Relaxed crystal structures

ErPtSb (F-43m), relaxed in r2SCAN:
{"group": "F-43m", "cell": {"a": 6.529}, "sites": [["Er", "4a", 0, 0, 0], ["Pt", "4c", 0.25, 0.25, 0.25], ["Sb", "4b", 0.5, 0.5, 0.5]]}

K3Er2Sb3 (Cmcm), relaxed in r2SCAN:
{"group": "Cmcm", "cell": {"a": 4.97, "b": 14.928, "c": 16.803}, "sites": [["K", "8f", 0, 0.4414, 0.1118], ["K", "4c", 0, 0.143, 0.25], ["Er", "8f", 0, 0.2618, 0.5885], ["Sb", "8f", 0, 0.1337, 0.0477], ["Sb", "4c", 0, 0.8193, 0.25]]}

Er2Mg3Sb4 (P-3m1), relaxed in r2SCAN:
{"group": "P-3m1", "cell": {"a": 9.022, "c": 7.367}, "sites": [["Er", "1a", 0, 0, 0], ["Er", "3e", 0.5, 0, 0], ["Mg", "6i", 0.1696, 0.8304, 0.6254], ["Sb", "6i", 0.1695, 0.8305, 0.2375], ["Sb", "2d", "1/3", "2/3", 0.7769]]}

Cs3Er2Sb3 (Pmmn), relaxed in r2SCAN:
{"group": "Pmmn", "origin": 2, "cell": {"a": 5.097, "b": 15.537, "c": 8.943}, "sites": [["Cs", "4e", 0.25, 0.4096, 0.3709], ["Cs", "2b", 0.25, 0.75, 0.3447], ["Er", "4e", 0.25, 0.5977, -0.0104], ["Sb", "4e", 0.25, 0.4272, 0.8268], ["Sb", "2b", 0.25, 0.75, 0.7944]]}

Li3Er3Sb4 (I-43d), relaxed in r2SCAN:
{"group": "I-43d", "cell": {"a": 9.675}, "sites": [["Er", "12a", 0.375, 0, 0.25], ["Li", "12b", 0.875, 0, 0.25], ["Sb", "16c", 0.0695, 0.0695, 0.0695]]}

Er3Ag3Sb4 (I-43d), relaxed in r2SCAN:
{"group": "I-43d", "cell": {"a": 9.861}, "sites": [["Er", "12a", 0.375, 0, 0.25], ["Ag", "12b", 0.875, 0, 0.25], ["Sb", "16c", 0.0853, 0.0853, 0.0853]]}

Cs3Er2Sb3 (Cmcm), relaxed in r2SCAN:
{"group": "Cmcm", "cell": {"a": 5.109, "b": 15.901, "c": 17.419}, "sites": [["Cs", "8f", 0, 0.4377, 0.1144], ["Cs", "4c", 0, 0.1074, 0.25], ["Er", "8f", 0, 0.2662, 0.588], ["Sb", "8f", 0, 0.144, 0.0424], ["Sb", "4c", 0, 0.7949, 0.25]]}
